Relaxed structures from a DFT study of Sn at the Σ17 (530)[001] symmetric tilt grain boundary in bcc Mo

They can include metastable forms and reference structures, such as a clean host or a free molecule. Learned potentials proposed many of the starting structures, and made any amorphous part.

A slab (143 Mo and 1 Sn atoms), relaxed in r2SCAN with the first 24 atoms held:
144
Lattice="9.4523 0 0 4.7262 9.186 0 0 0 38.2" pbc="T T F"
Mo 6.023 6.921 17.161
Mo 9.173 6.921 17.161
Mo 12.324 6.921 17.161
Mo 4.504 4.785 17.497
Mo 7.655 4.785 17.497
Mo 10.805 4.785 17.497
Mo 2.467 2.535 18.453
Mo 5.617 2.535 18.453
Mo 8.768 2.535 18.453
Mo 0.922 0.34 18.576
Mo 4.073 0.34 18.576
Mo 7.224 0.34 18.576
Mo 3.309 4.919 19.626
Mo 6.46 4.919 19.626
Mo 9.611 4.919 19.626
Mo 4.865 7.111 19.786
Mo 8.016 7.111 19.786
Mo 11.166 7.111 19.786
Mo 2.136 0.156 20.697
Mo 5.287 0.156 20.697
Mo 8.438 0.156 20.697
Mo 3.657 2.296 21.05
Mo 6.808 2.296 21.05
Mo 9.958 2.296 21.05
Mo 4.354 4.06 6.492
Mo 7.505 4.06 6.493
Mo 10.656 4.06 6.492
Mo 2.774 2.103 6.912
Mo 5.925 2.102 6.913
Mo 9.075 2.102 6.912
Mo 5.923 9.109 7.471
Mo 9.074 9.109 7.471
Mo 12.225 9.109 7.471
Mo 4.346 6.981 7.934
Mo 7.496 6.981 7.934
Mo 10.647 6.981 7.934
Mo 2.773 4.78 8.415
Mo 5.924 4.78 8.415
Mo 9.075 4.78 8.415
Mo 4.349 2.587 9.036
Mo 7.5 2.587 9.036
Mo 10.651 2.587 9.036
Mo 2.77 0.434 9.54
Mo 5.921 0.434 9.54
Mo 9.072 0.434 9.54
Mo 5.923 7.449 10.055
Mo 9.074 7.449 10.055
Mo 12.224 7.449 10.055
Mo 4.351 5.303 10.603
Mo 7.502 5.303 10.603
Mo 10.652 5.303 10.603
Mo 2.771 3.145 11.171
Mo 5.922 3.145 11.171
Mo 9.073 3.145 11.171
Mo 1.196 0.975 11.714
Mo 4.346 0.975 11.714
Mo 7.497 0.975 11.714
Mo 4.346 8.011 12.229
Mo 7.497 8.011 12.229
Mo 10.648 8.011 12.229
Mo 5.926 5.857 12.777
Mo 9.077 5.857 12.777
Mo 12.228 5.857 12.777
Mo 4.349 3.686 13.319
Mo 7.499 3.686 13.319
Mo 10.65 3.686 13.319
Mo 2.766 1.53 13.872
Mo 5.917 1.53 13.872
Mo 9.067 1.53 13.872
Mo 5.919 8.549 14.403
Mo 9.07 8.549 14.402
Mo 12.221 8.549 14.402
Mo 4.373 6.406 14.928
Mo 7.524 6.406 14.927
Mo 10.675 6.407 14.927
Mo 2.801 4.209 15.452
Mo 5.952 4.208 15.452
Mo 9.103 4.208 15.453
Mo 1.131 2.084 16.062
Mo 4.282 2.083 16.062
Mo 7.432 2.083 16.062
Mo 7.425 9.075 16.515
Mo 10.576 9.075 16.516
Mo 13.727 9.075 16.516
Mo 5.072 4.439 21.679
Mo 8.223 4.441 21.68
Mo 11.373 4.441 21.68
Mo 9.805 6.641 22.145
Mo 3.502 6.639 22.153
Mo 6.654 6.64 22.152
Mo 5.163 8.761 22.74
Mo 8.313 8.766 22.747
Mo 11.465 8.767 22.746
Mo 2.01 1.772 23.278
Mo 5.161 1.773 23.28
Mo 8.313 1.773 23.279
Mo 3.559 3.916 23.8
Mo 6.71 3.916 23.799
Mo 9.861 3.924 23.797
Mo 5.131 6.081 24.33
Mo 8.282 6.082 24.33
Mo 11.432 6.083 24.331
Mo 6.713 8.239 24.89
Mo 9.864 8.234 24.885
Mo 13.014 8.239 24.89
Mo 3.566 1.223 25.433
Mo 6.716 1.223 25.431
Mo 9.866 1.227 25.416
Mo 1.986 3.375 25.965
Mo 5.135 3.379 25.974
Mo 8.284 3.376 25.969
Mo 3.561 5.529 26.49
Mo 6.71 5.529 26.488
Mo 9.86 5.538 26.509
Mo 5.134 7.698 27.037
Mo 8.289 7.693 27.038
Mo 11.434 7.696 27.04
Mo 1.982 0.666 27.591
Mo 5.139 0.663 27.579
Mo 8.295 0.663 27.593
Mo 6.706 2.823 28.149
Mo 9.861 2.82 28.144
Mo 3.562 2.824 28.15
Mo 5.131 4.978 28.674
Mo 8.281 4.986 28.652
Mo 11.435 4.986 28.652
Mo 6.706 7.131 29.178
Mo 13.018 7.131 29.179
Mo 9.859 7.179 29.232
Mo 3.529 0.157 29.743
Mo 6.739 0.158 29.747
Mo 0.408 0.149 29.806
Mo 5.135 2.277 30.269
Mo 1.967 2.38 30.251
Mo 8.305 2.38 30.254
Mo 9.856 4.428 30.754
Mo 3.57 4.468 30.761
Mo 6.698 4.471 30.761
Mo 8.252 6.575 31.223
Mo 11.474 6.583 31.215
Mo 5.136 6.673 31.274
Mo 6.738 8.64 31.721
Mo 12.984 8.648 31.722
Sn 9.859 8.86 32.098

A slab (144 Mo and 1 Sn atoms), relaxed in r2SCAN with the first 24 atoms held:
145
Lattice="9.4523 0 0 4.7262 9.186 0 0 0 38.2" pbc="T T F"
Mo 6.023 6.921 17.161
Mo 9.173 6.921 17.161
Mo 12.324 6.921 17.161
Mo 4.504 4.785 17.497
Mo 7.655 4.785 17.497
Mo 10.805 4.785 17.497
Mo 2.467 2.535 18.453
Mo 5.617 2.535 18.453
Mo 8.768 2.535 18.453
Mo 0.922 0.34 18.576
Mo 4.073 0.34 18.576
Mo 7.224 0.34 18.576
Mo 3.309 4.919 19.626
Mo 6.46 4.919 19.626
Mo 9.611 4.919 19.626
Mo 4.865 7.111 19.786
Mo 8.016 7.111 19.786
Mo 11.166 7.111 19.786
Mo 2.136 0.156 20.697
Mo 5.287 0.156 20.697
Mo 8.438 0.156 20.697
Mo 3.657 2.296 21.05
Mo 6.808 2.296 21.05
Mo 9.958 2.296 21.05
Mo 4.354 4.058 6.493
Mo 7.504 4.057 6.493
Mo 10.655 4.057 6.493
Mo 2.773 2.1 6.912
Mo 5.924 2.1 6.912
Mo 9.075 2.1 6.912
Mo 5.922 9.107 7.471
Mo 9.073 9.107 7.471
Mo 12.224 9.107 7.471
Mo 4.345 6.978 7.935
Mo 7.496 6.978 7.935
Mo 10.647 6.978 7.935
Mo 2.772 4.778 8.416
Mo 5.923 4.778 8.416
Mo 9.074 4.778 8.416
Mo 4.348 2.585 9.037
Mo 7.499 2.585 9.037
Mo 10.65 2.585 9.037
Mo 2.77 0.432 9.54
Mo 5.921 0.432 9.54
Mo 9.071 0.432 9.54
Mo 5.922 7.447 10.055
Mo 9.073 7.447 10.055
Mo 12.224 7.447 10.055
Mo 4.35 5.301 10.603
Mo 7.501 5.301 10.603
Mo 10.652 5.301 10.603
Mo 2.771 3.144 11.171
Mo 5.921 3.144 11.171
Mo 9.072 3.144 11.171
Mo 1.195 0.974 11.714
Mo 4.346 0.974 11.714
Mo 7.496 0.974 11.714
Mo 4.346 8.009 12.23
Mo 7.497 8.009 12.23
Mo 10.647 8.009 12.23
Mo 5.926 5.856 12.777
Mo 9.076 5.856 12.777
Mo 12.227 5.856 12.777
Mo 4.348 3.685 13.319
Mo 7.499 3.685 13.319
Mo 10.65 3.685 13.319
Mo 2.765 1.529 13.872
Mo 5.916 1.529 13.872
Mo 9.067 1.529 13.872
Mo 5.919 8.548 14.403
Mo 9.069 8.548 14.403
Mo 12.22 8.548 14.403
Mo 4.373 6.406 14.928
Mo 7.523 6.405 14.928
Mo 10.674 6.406 14.927
Mo 2.802 4.208 15.453
Mo 5.952 4.208 15.453
Mo 9.103 4.208 15.453
Mo 1.131 2.083 16.062
Mo 4.282 2.083 16.062
Mo 7.433 2.083 16.062
Mo 7.426 9.074 16.515
Mo 10.577 9.074 16.515
Mo 13.728 9.074 16.515
Mo 5.073 4.443 21.68
Mo 8.223 4.442 21.68
Mo 11.375 4.442 21.68
Mo 3.504 6.641 22.146
Mo 6.654 6.64 22.145
Mo 9.805 6.639 22.148
Mo 5.165 8.767 22.746
Mo 8.315 8.765 22.745
Mo 11.467 8.764 22.745
Mo 2.01 1.774 23.276
Mo 5.162 1.776 23.276
Mo 8.314 1.774 23.277
Mo 3.559 3.92 23.799
Mo 6.713 3.919 23.799
Mo 9.862 3.917 23.801
Mo 5.134 6.085 24.329
Mo 8.285 6.083 24.332
Mo 11.434 6.083 24.331
Mo 6.716 8.24 24.885
Mo 9.866 8.238 24.882
Mo 13.018 8.239 24.885
Mo 3.565 1.222 25.421
Mo 6.718 1.222 25.422
Mo 9.868 1.225 25.43
Mo 1.987 3.381 25.973
Mo 5.138 3.386 25.97
Mo 8.29 3.382 25.973
Mo 3.561 5.535 26.491
Mo 6.714 5.535 26.49
Mo 9.864 5.527 26.492
Mo 5.137 7.704 27.041
Mo 8.287 7.697 27.037
Mo 11.438 7.696 27.035
Mo 1.996 0.676 27.597
Mo 5.142 0.664 27.581
Mo 8.288 0.675 27.596
Mo 3.574 2.819 28.126
Mo 6.703 2.818 28.127
Mo 9.863 2.819 28.151
Mo 5.138 5.005 28.672
Mo 8.286 4.982 28.675
Mo 11.44 4.982 28.675
Mo 6.72 7.149 29.179
Mo 9.868 7.123 29.169
Mo 13.012 7.147 29.179
Mo 0.414 0.146 29.792
Mo 3.577 0.14 29.78
Mo 6.701 0.137 29.78
Mo 5.137 2.349 30.219
Mo 2.063 2.333 30.269
Mo 8.213 2.333 30.272
Mo 3.561 4.497 30.732
Mo 6.717 4.495 30.736
Mo 9.861 4.452 30.812
Mo 8.313 6.631 31.286
Mo 11.419 6.632 31.291
Mo 5.141 6.675 31.288
Mo 9.868 8.576 31.731
Mo 6.723 8.695 31.722
Mo 13.015 8.687 31.723
Sn 9.862 1.805 32.471

A slab (143 Mo and 1 Sn atoms), relaxed in r2SCAN with the first 24 atoms held:
144
Lattice="9.4523 0 0 4.7262 9.186 0 0 0 38.2" pbc="T T F"
Mo 6.023 6.921 17.161
Mo 9.173 6.921 17.161
Mo 12.324 6.921 17.161
Mo 4.504 4.785 17.497
Mo 7.655 4.785 17.497
Mo 10.805 4.785 17.497
Mo 2.467 2.535 18.453
Mo 5.617 2.535 18.453
Mo 8.768 2.535 18.453
Mo 0.922 0.34 18.576
Mo 4.073 0.34 18.576
Mo 7.224 0.34 18.576
Mo 3.309 4.919 19.626
Mo 6.46 4.919 19.626
Mo 9.611 4.919 19.626
Mo 4.865 7.111 19.786
Mo 8.016 7.111 19.786
Mo 11.166 7.111 19.786
Mo 2.136 0.156 20.697
Mo 5.287 0.156 20.697
Mo 8.438 0.156 20.697
Mo 3.657 2.296 21.05
Mo 6.808 2.296 21.05
Mo 9.958 2.296 21.05
Mo 4.354 4.058 6.492
Mo 7.505 4.058 6.492
Mo 10.656 4.059 6.492
Mo 2.774 2.101 6.912
Mo 5.925 2.101 6.912
Mo 9.075 2.101 6.912
Mo 5.923 9.108 7.471
Mo 9.074 9.108 7.471
Mo 12.224 9.108 7.471
Mo 4.346 6.979 7.934
Mo 7.496 6.979 7.934
Mo 10.647 6.979 7.934
Mo 2.773 4.779 8.416
Mo 5.924 4.779 8.416
Mo 9.074 4.779 8.416
Mo 4.349 2.586 9.036
Mo 7.5 2.586 9.036
Mo 10.65 2.586 9.036
Mo 2.77 0.433 9.54
Mo 5.921 0.433 9.54
Mo 9.072 0.433 9.54
Mo 5.923 7.448 10.055
Mo 9.073 7.448 10.055
Mo 12.224 7.448 10.055
Mo 4.351 5.302 10.603
Mo 7.501 5.302 10.602
Mo 10.652 5.302 10.603
Mo 2.771 3.144 11.171
Mo 5.922 3.144 11.171
Mo 9.073 3.144 11.171
Mo 1.195 0.974 11.714
Mo 4.346 0.974 11.714
Mo 7.497 0.974 11.714
Mo 4.346 8.01 12.229
Mo 7.497 8.01 12.229
Mo 10.648 8.01 12.229
Mo 5.926 5.857 12.777
Mo 9.077 5.857 12.777
Mo 12.227 5.857 12.777
Mo 4.348 3.685 13.319
Mo 7.499 3.685 13.319
Mo 10.65 3.685 13.319
Mo 2.765 1.529 13.871
Mo 5.916 1.529 13.872
Mo 9.067 1.53 13.872
Mo 5.919 8.549 14.402
Mo 9.07 8.549 14.402
Mo 12.22 8.549 14.402
Mo 4.373 6.406 14.927
Mo 7.524 6.406 14.928
Mo 10.675 6.406 14.927
Mo 2.802 4.208 15.453
Mo 5.953 4.208 15.453
Mo 9.104 4.209 15.453
Mo 1.131 2.083 16.062
Mo 4.282 2.083 16.062
Mo 7.432 2.083 16.061
Mo 7.426 9.075 16.515
Mo 10.577 9.075 16.515
Mo 13.727 9.075 16.515
Mo 5.073 4.441 21.674
Mo 8.223 4.443 21.681
Mo 11.375 4.444 21.681
Mo 3.502 6.642 22.147
Mo 6.649 6.641 22.148
Mo 9.801 6.642 22.151
Mo 5.163 8.776 22.746
Mo 8.314 8.768 22.745
Mo 11.464 8.768 22.746
Mo 2.011 1.779 23.278
Mo 5.162 1.78 23.271
Mo 8.312 1.778 23.279
Mo 3.559 3.928 23.805
Mo 6.71 3.927 23.805
Mo 9.862 3.921 23.8
Mo 5.132 6.09 24.319
Mo 8.283 6.088 24.334
Mo 11.431 6.088 24.334
Mo 6.713 8.238 24.882
Mo 9.863 8.247 24.883
Mo 13.014 8.239 24.882
Mo 3.564 1.236 25.42
Mo 6.715 1.236 25.421
Mo 9.866 1.239 25.437
Mo 1.98 3.389 25.974
Mo 5.135 3.394 25.974
Mo 8.29 3.39 25.975
Mo 3.558 5.539 26.5
Mo 6.708 5.539 26.499
Mo 9.861 5.535 26.485
Mo 5.134 7.704 27.029
Mo 8.285 7.708 27.03
Mo 11.438 7.708 27.03
Mo 1.993 0.676 27.574
Mo 5.138 0.677 27.59
Mo 8.286 0.676 27.573
Mo 3.555 2.83 28.138
Mo 6.715 2.83 28.137
Mo 9.862 2.855 28.18
Mo 5.134 5.001 28.688
Mo 8.279 4.998 28.669
Mo 11.442 5 28.669
Mo 9.861 7.13 29.172
Mo 6.711 7.167 29.174
Mo 13.013 7.167 29.173
Mo 0.41 0.14 29.769
Mo 3.572 0.173 29.756
Mo 6.697 0.174 29.757
Mo 2.045 2.284 30.219
Mo 8.218 2.279 30.224
Mo 5.133 2.371 30.253
Mo 3.533 4.478 30.752
Mo 6.736 4.476 30.751
Sn 9.857 4.366 31.266
Mo 5.136 6.686 31.302
Mo 8.266 6.771 31.268
Mo 11.453 6.773 31.27
Mo 6.67 8.628 31.748
Mo 13.058 8.634 31.742
Mo 9.865 8.75 31.693

A slab (143 Mo and 1 Sn atoms), relaxed in r2SCAN with the first 24 atoms held:
144
Lattice="9.4523 0 0 4.7262 9.186 0 0 0 38.2" pbc="T T F"
Mo 6.023 6.921 17.161
Mo 9.173 6.921 17.161
Mo 12.324 6.921 17.161
Mo 4.504 4.785 17.497
Mo 7.655 4.785 17.497
Mo 10.805 4.785 17.497
Mo 2.467 2.535 18.453
Mo 5.617 2.535 18.453
Mo 8.768 2.535 18.453
Mo 0.922 0.34 18.576
Mo 4.073 0.34 18.576
Mo 7.224 0.34 18.576
Mo 3.309 4.919 19.626
Mo 6.46 4.919 19.626
Mo 9.611 4.919 19.626
Mo 4.865 7.111 19.786
Mo 8.016 7.111 19.786
Mo 11.166 7.111 19.786
Mo 2.136 0.156 20.697
Mo 5.287 0.156 20.697
Mo 8.438 0.156 20.697
Mo 3.657 2.296 21.05
Mo 6.808 2.296 21.05
Mo 9.958 2.296 21.05
Mo 4.354 4.057 6.492
Mo 7.504 4.058 6.493
Mo 10.655 4.058 6.493
Mo 2.773 2.1 6.913
Mo 5.924 2.1 6.913
Mo 9.075 2.1 6.913
Mo 5.922 9.107 7.471
Mo 9.073 9.107 7.471
Mo 12.224 9.107 7.471
Mo 4.345 6.978 7.935
Mo 7.496 6.979 7.934
Mo 10.647 6.979 7.935
Mo 2.772 4.778 8.416
Mo 5.923 4.778 8.416
Mo 9.074 4.778 8.416
Mo 4.348 2.586 9.037
Mo 7.499 2.586 9.037
Mo 10.65 2.586 9.037
Mo 2.77 0.433 9.54
Mo 5.921 0.433 9.54
Mo 9.071 0.433 9.54
Mo 5.922 7.447 10.055
Mo 9.073 7.447 10.055
Mo 12.224 7.447 10.055
Mo 4.35 5.301 10.603
Mo 7.501 5.301 10.603
Mo 10.652 5.301 10.603
Mo 2.771 3.144 11.171
Mo 5.921 3.144 11.171
Mo 9.072 3.144 11.171
Mo 1.195 0.974 11.715
Mo 4.346 0.974 11.714
Mo 7.496 0.974 11.715
Mo 4.346 8.009 12.229
Mo 7.497 8.009 12.23
Mo 10.647 8.009 12.23
Mo 5.926 5.856 12.777
Mo 9.076 5.856 12.777
Mo 12.227 5.856 12.777
Mo 4.348 3.685 13.319
Mo 7.499 3.685 13.319
Mo 10.65 3.685 13.319
Mo 2.765 1.529 13.872
Mo 5.916 1.529 13.872
Mo 9.067 1.529 13.872
Mo 5.919 8.549 14.403
Mo 9.069 8.548 14.402
Mo 12.22 8.548 14.403
Mo 4.373 6.406 14.927
Mo 7.523 6.406 14.927
Mo 10.674 6.406 14.927
Mo 2.802 4.208 15.453
Mo 5.952 4.208 15.452
Mo 9.103 4.208 15.453
Mo 1.131 2.083 16.062
Mo 4.281 2.083 16.062
Mo 7.432 2.083 16.062
Mo 7.426 9.074 16.515
Mo 10.577 9.074 16.516
Mo 13.727 9.074 16.516
Mo 5.074 4.445 21.684
Mo 8.225 4.445 21.681
Mo 11.375 4.443 21.684
Mo 3.505 6.636 22.14
Mo 6.656 6.64 22.151
Mo 9.808 6.64 22.151
Mo 5.165 8.764 22.747
Mo 8.316 8.765 22.747
Mo 11.468 8.763 22.746
Mo 2.013 1.773 23.276
Mo 5.162 1.775 23.274
Mo 8.314 1.781 23.274
Mo 3.562 3.918 23.803
Mo 6.714 3.918 23.802
Mo 9.864 3.918 23.802
Mo 5.137 6.083 24.337
Mo 8.287 6.083 24.332
Mo 11.437 6.082 24.338
Mo 6.722 8.238 24.892
Mo 9.865 8.239 24.892
Mo 13.018 8.235 24.866
Mo 3.568 1.223 25.423
Mo 6.719 1.22 25.422
Mo 9.867 1.219 25.423
Mo 1.987 3.38 25.973
Mo 5.14 3.38 25.974
Mo 8.289 3.395 25.981
Mo 3.564 5.529 26.495
Mo 6.717 5.535 26.503
Mo 9.862 5.534 26.501
Mo 5.14 7.686 27.031
Mo 8.291 7.694 27.034
Mo 11.441 7.688 27.033
Mo 8.295 0.67 27.547
Mo 2.001 0.68 27.592
Mo 5.141 0.682 27.594
Mo 3.564 2.812 28.149
Mo 6.729 2.82 28.137
Mo 9.857 2.821 28.137
Mo 5.14 4.969 28.685
Mo 8.29 5.015 28.702
Mo 11.439 4.968 28.683
Mo 13.016 7.121 29.181
Mo 6.697 7.171 29.19
Mo 9.889 7.17 29.19
Mo 0.388 0.158 29.712
Mo 6.743 0.164 29.717
Mo 3.567 0.102 29.793
Mo 2.017 2.308 30.304
Mo 5.118 2.308 30.307
Mo 8.294 2.337 30.288
Mo 6.706 4.413 30.706
Mo 9.875 4.408 30.706
Mo 3.565 4.466 30.749
Mo 5.15 6.671 31.304
Mo 11.439 6.673 31.299
Sn 8.293 6.663 31.726
Mo 13.023 8.539 31.736
Mo 6.494 8.945 31.671
Mo 10.088 8.95 31.671
